Relaxed structures: P63/mmc Ru(10-10) on F-43m InAs(110)

7 cells of Ru(10-10) on 3 of InAs(110), with [0001] along [1-10]; the film is strained by +0.9% and −3.3% in the plane and +1.0% along its normal. The learned potential PET-MAD placed the film on the substrate, for up to three pairs of terminations. DFT then relaxed up to 6 Å on each side of the interface, with the rest of the substrate held and the rest of the film rigid, and the same atoms of each slab alone.

The interface (As33In33Ru70), relaxed in r2SCAN+rVV10:
136
Lattice="4.3047 0 0 0 18.2631 0 0 0 48" pbc="T T F"
As 2.158 1.722 7.139
As 2.158 7.81 7.139
As 2.158 13.897 7.139
In 0.003 0.433 7.871
In 0.003 6.521 7.871
In 0.003 12.609 7.871
In 2.162 3.034 9.45
In 2.162 9.122 9.45
In 2.162 15.209 9.45
As 0.009 4.554 9.573
As 0.009 10.642 9.573
As 0.009 16.73 9.573
In 0.003 0.021 11.725
As 2.156 1.553 11.666
In 0.003 6.109 11.725
As 2.156 7.641 11.666
In 0.003 12.197 11.725
As 2.156 13.728 11.666
In 2.152 3.044 13.842
As 0 4.566 13.842
In 2.152 9.132 13.842
As 0 10.653 13.842
In 2.152 15.219 13.842
As 0 16.741 13.842
In 0 0 15.994
As 2.152 1.522 15.994
In 0 6.088 15.994
As 2.152 7.61 15.994
In 0 12.175 15.994
As 2.152 13.697 15.994
In 2.152 3.044 18.146
As 0 4.566 18.146
In 2.152 9.132 18.146
As 0 10.653 18.146
In 2.152 15.219 18.146
As 0 16.741 18.146
In 0 0 20.299
As 2.152 1.522 20.299
In 0 6.088 20.299
As 2.152 7.61 20.299
In 0 12.175 20.299
As 2.152 13.697 20.299
In 2.152 3.044 22.451
As 0 4.566 22.451
In 2.152 9.132 22.451
As 0 10.653 22.451
In 2.152 15.219 22.451
As 0 16.741 22.451
In 0.017 0.07 24.545
In 4.262 12.224 24.522
As 2.174 1.562 24.64
In 0.028 6.052 24.643
As 2.172 7.587 24.637
As 2.114 13.681 24.556
As 4.267 16.699 26.596
In 2.011 9.249 26.674
As 4.183 10.769 26.664
In 2.107 15.202 26.674
As 0.041 4.52 26.799
In 2.181 2.968 26.904
In 0.262 11.743 29.073
In 0.258 17.335 29.089
As 1.562 1.533 29.156
In 0.54 5.405 29.213
As 1.549 14.304 29.163
As 1.43 8.81 29.295
Ru 2.716 10.374 30.778
Ru 2.745 12.973 30.79
Ru 2.767 15.633 30.819
Ru 2.668 18.241 30.777
Ru 2.812 2.623 30.882
Ru 2.713 5.176 30.907
Ru 2.857 7.74 30.865
Ru 0.572 14.313 31.546
Ru 0.554 1.282 31.566
Ru 0.572 9.094 31.604
Ru 0.579 3.88 31.66
Ru 0.598 6.494 31.707
Ru 0.599 11.692 31.713
Ru 0.582 16.922 31.697
Ru 2.731 1.263 33.116
Ru 2.735 9.098 33.137
Ru 2.734 14.307 33.106
Ru 2.721 3.868 33.197
Ru 2.729 6.491 33.194
Ru 2.734 11.698 33.196
Ru 2.724 16.913 33.182
Ru 0.598 2.56 33.922
Ru 0.587 5.175 33.948
Ru 0.61 7.796 33.94
Ru 0.587 13.013 33.928
Ru 0.587 15.604 33.934
Ru 0.575 18.226 33.925
Ru 0.586 10.394 33.954
Ru 2.736 2.564 35.512
Ru 2.745 5.176 35.524
Ru 2.743 7.79 35.513
Ru 2.741 10.394 35.516
Ru 2.737 13.007 35.499
Ru 2.735 15.611 35.504
Ru 2.736 18.223 35.505
Ru 0.583 1.264 36.31
Ru 0.583 3.873 36.31
Ru 0.583 6.482 36.31
Ru 0.583 9.091 36.31
Ru 0.583 11.7 36.31
Ru 0.583 14.309 36.31
Ru 0.583 16.918 36.31
Ru 2.735 1.262 37.888
Ru 2.735 3.871 37.888
Ru 2.735 6.48 37.888
Ru 2.735 9.089 37.888
Ru 2.735 11.698 37.888
Ru 2.735 14.307 37.888
Ru 2.735 16.916 37.888
Ru 0.585 2.567 38.676
Ru 0.585 5.176 38.676
Ru 0.585 7.785 38.676
Ru 0.585 10.394 38.676
Ru 0.585 13.003 38.676
Ru 0.585 15.612 38.676
Ru 0.585 18.221 38.676
Ru 2.735 2.566 40.203
Ru 2.735 5.175 40.203
Ru 2.735 7.784 40.203
Ru 2.735 10.393 40.203
Ru 2.735 13.002 40.203
Ru 2.735 15.611 40.203
Ru 2.735 18.22 40.203
Ru 0.579 1.261 40.889
Ru 0.579 3.87 40.889
Ru 0.579 6.48 40.889
Ru 0.579 9.089 40.889
Ru 0.579 11.698 40.889
Ru 0.579 14.307 40.889
Ru 0.579 16.916 40.889

The strained slab of P63/mmc Ru(10-10) alone (Ru70), relaxed in r2SCAN+rVV10:
70
Lattice="4.3047 0 0 0 18.2631 0 0 0 23.04" pbc="T T F"
Ru 2.733 2.574 6.504
Ru 2.733 5.183 6.504
Ru 2.733 7.792 6.504
Ru 2.733 10.401 6.504
Ru 2.733 13.01 6.504
Ru 2.733 15.619 6.504
Ru 2.733 18.228 6.504
Ru 0.582 1.27 7.215
Ru 0.582 3.879 7.215
Ru 0.582 6.488 7.215
Ru 0.582 9.097 7.215
Ru 0.582 11.706 7.215
Ru 0.582 14.315 7.215
Ru 0.582 16.924 7.215
Ru 2.734 1.27 8.755
Ru 2.734 3.879 8.755
Ru 2.734 6.488 8.755
Ru 2.734 9.097 8.755
Ru 2.734 11.706 8.755
Ru 2.734 14.315 8.755
Ru 2.734 16.924 8.755
Ru 0.581 2.574 9.55
Ru 0.582 5.183 9.55
Ru 0.582 7.792 9.55
Ru 0.582 10.401 9.55
Ru 0.582 13.01 9.55
Ru 0.581 15.619 9.55
Ru 0.582 18.228 9.55
Ru 2.734 2.574 11.114
Ru 2.734 5.183 11.114
Ru 2.734 7.792 11.114
Ru 2.734 10.401 11.114
Ru 2.734 13.01 11.114
Ru 2.734 15.619 11.114
Ru 2.734 18.228 11.114
Ru 0.581 1.27 11.911
Ru 0.581 3.879 11.911
Ru 0.581 6.488 11.911
Ru 0.581 9.097 11.911
Ru 0.581 11.706 11.911
Ru 0.581 14.315 11.911
Ru 0.581 16.924 11.911
Ru 2.733 1.268 13.489
Ru 2.733 3.877 13.489
Ru 2.733 6.486 13.489
Ru 2.733 9.095 13.489
Ru 2.733 11.704 13.489
Ru 2.733 14.313 13.489
Ru 2.733 16.922 13.489
Ru 0.584 2.573 14.276
Ru 0.584 5.182 14.276
Ru 0.584 7.791 14.276
Ru 0.584 10.4 14.276
Ru 0.584 13.009 14.276
Ru 0.584 15.618 14.276
Ru 0.584 18.227 14.276
Ru 2.733 2.572 15.803
Ru 2.733 5.181 15.803
Ru 2.733 7.79 15.803
Ru 2.733 10.399 15.803
Ru 2.733 13.008 15.803
Ru 2.733 15.617 15.803
Ru 2.733 18.226 15.803
Ru 0.577 1.268 16.49
Ru 0.577 3.877 16.49
Ru 0.577 6.486 16.49
Ru 0.577 9.095 16.49
Ru 0.577 11.704 16.49
Ru 0.577 14.313 16.49
Ru 0.577 16.922 16.49
